Relaxed point defects in Ti5N2 (C2/c)

Each is one defect in a periodic cell, named by the atoms that it adds and removes. Nearby atoms may have rearranged, and its site needn't be the most stable one. Unless it was free, the lattice is the bulk crystal's, which may come from another functional.

Hf in place of one Ti atom (HfN24Ti59), relaxed in r2SCAN:
84
Lattice="5.2289 -7.4802 5.5707 5.2289 7.4802 5.5707 -13.2579 0 -0.0312" pbc="T T T"
Ti -10.68 -0.315 0.713
N -8.867 -1.284 1.08
N -2.299 1.225 1.081
Hf -0.35 0.269 1.389
N -5.091 -1.284 1.667
N -11.659 1.225 1.666
Ti -3.278 -0.315 2.034
Ti -9.851 2.172 2.018
Ti 0.686 -2.225 2.717
Ti -5.959 0.3 2.656
Ti 0.682 2.793 2.668
Ti -2.067 -2.767 2.869
Ti -8.692 -0.298 2.876
Ti -2.088 2.203 2.888
Ti 1.847 -4.666 3.528
Ti -4.788 -2.168 3.509
Ti 1.866 0.315 3.539
Ti -4.787 2.82 3.515
N -9.577 -3.708 3.855
N -2.958 -1.207 3.868
N -9.567 1.284 3.858
N -2.951 3.779 3.872
Ti -1.05 -5.327 4.161
Ti -7.681 -2.849 4.152
Ti -1.054 -0.359 4.19
Ti -7.679 2.153 4.156
Ti -1.048 4.631 4.165
N -5.778 -3.701 4.445
N 0.859 -1.213 4.485
N -5.784 1.287 4.45
N 0.848 3.772 4.462
Ti -3.942 -4.66 4.802
Ti 2.693 -2.173 4.833
Ti -3.949 0.328 4.807
Ti 2.682 2.814 4.82
Ti -3.941 5.313 4.808
Ti -6.641 -5.277 5.429
Ti -6.656 -0.293 5.43
Ti -0.026 2.192 5.444
Ti -6.662 4.713 5.448
Ti -0.037 7.182 5.441
Ti -0.027 -2.787 5.46
Ti 3.843 5.255 5.632
Ti -2.77 -7.18 5.661
Ti 3.846 -4.687 5.68
Ti -2.775 -2.196 5.657
Ti 3.86 0.298 5.686
Ti -2.774 2.79 5.665
Ti 1.122 -5.308 6.299
Ti -5.482 -2.817 6.285
Ti 1.15 -0.324 6.314
Ti -5.484 2.173 6.289
Ti 1.14 4.662 6.299
N -3.646 -3.774 6.638
N -3.65 1.213 6.647
N 2.983 -1.282 6.668
N 2.977 3.703 6.66
Ti -1.75 -4.63 6.944
Ti -1.75 0.351 6.944
Ti -1.75 5.337 6.944
Ti 4.879 -2.144 6.96
Ti 4.879 2.848 6.96
N 0.146 -3.774 7.25
N 0.15 1.213 7.241
N 6.775 -1.282 7.251
N 6.781 3.703 7.259
Ti 1.982 -2.817 7.603
Ti -4.65 -0.324 7.574
Ti 1.984 2.173 7.598
Ti -4.64 4.662 7.589
Ti -0.726 -2.196 8.231
Ti 5.898 0.298 8.233
Ti -0.726 2.79 8.222
Ti -3.473 -2.787 8.428
Ti -3.474 2.192 8.444
Ti 3.156 -0.293 8.457
Ti 7.065 -2.173 9.086
Ti 0.449 0.328 9.081
N -4.359 -1.213 9.403
N 2.284 1.287 9.438
Ti -2.446 -0.359 9.698
N -0.542 -1.207 10.019
N 6.066 1.284 10.03
Ti 7.892 0.315 10.38

Hf in place of one N atom (HfN23Ti60), relaxed in r2SCAN:
84
Lattice="5.2289 -7.4802 5.5707 5.2289 7.4802 5.5707 -13.2579 0 -0.0312" pbc="T T T"
Ti -10.673 -0.381 0.736
N -8.852 -1.284 1.09
N -2.301 1.155 1.065
Ti -0.747 -0.224 1.197
N -5.109 -1.275 1.661
Ti -3.319 -0.323 2.044
Ti -9.785 2.151 2.055
Hf 0.753 1.191 2.216
Ti 0.744 -2.153 2.676
Ti -5.948 0.319 2.658
Ti -2.045 -2.76 2.842
Ti -8.646 -0.309 2.902
Ti -2.028 2.124 2.901
Ti 1.86 -4.647 3.537
Ti -4.791 -2.156 3.512
Ti -4.751 2.813 3.509
Ti 2.1 0.138 3.8
N -9.554 -3.725 3.886
N -2.946 -1.219 3.867
N -9.47 1.313 3.911
N -2.916 3.74 3.88
Ti -1.047 -5.314 4.163
Ti -7.658 -2.879 4.164
Ti -1.007 -0.417 4.183
Ti -7.636 2.191 4.156
Ti -1.088 4.688 4.216
N -5.749 -3.7 4.429
N 0.883 -1.307 4.54
N -5.742 1.302 4.453
N 0.833 3.857 4.464
Ti 2.644 2.849 4.741
Ti -3.934 -4.658 4.788
Ti -3.908 0.329 4.803
Ti -3.926 5.297 4.806
Ti 2.739 -2.221 4.899
Ti -6.672 -5.322 5.195
Ti -0.004 2.181 5.344
Ti -6.616 -0.271 5.402
Ti -6.636 4.695 5.436
Ti -0.052 7.207 5.434
Ti -0.019 -2.838 5.472
Ti 3.822 5.18 5.545
Ti -2.768 -7.177 5.661
Ti 3.917 -4.789 5.71
Ti -2.758 -2.204 5.652
Ti -2.742 2.797 5.679
Ti 3.893 0.333 5.758
Ti 1.148 -5.314 6.295
Ti -5.471 -2.789 6.264
Ti -5.454 2.191 6.29
Ti 1.132 4.67 6.301
Ti 1.157 -0.364 6.36
N -3.655 -3.79 6.617
N -3.619 1.226 6.643
N 2.972 3.676 6.628
N 2.99 -1.279 6.712
Ti -1.738 -4.635 6.949
Ti -1.724 0.369 6.949
Ti 4.916 -1.946 6.975
Ti 4.907 2.89 6.962
Ti -1.75 5.356 6.959
N -6.433 -1.195 7.2
N 0.169 1.225 7.202
N 0.18 -3.782 7.263
N 6.798 3.723 7.266
Ti 2.056 -2.862 7.619
Ti -4.613 -0.303 7.556
Ti 2.001 2.157 7.574
Ti -4.61 4.649 7.599
Ti 5.768 -4.06 8.055
Ti -0.711 -2.199 8.221
Ti 5.918 0.395 8.19
Ti -0.69 2.823 8.156
Ti -3.476 -2.797 8.396
Ti 3.148 -0.289 8.502
Ti -3.446 2.206 8.456
Ti 7.04 -2.046 9.089
Ti 0.447 0.338 9.076
N -4.346 -1.202 9.367
N 2.285 1.302 9.436
Ti -2.428 -0.395 9.72
N -0.528 -1.21 10.017
N 6.065 1.307 10.025
Ti 7.866 0.317 10.333
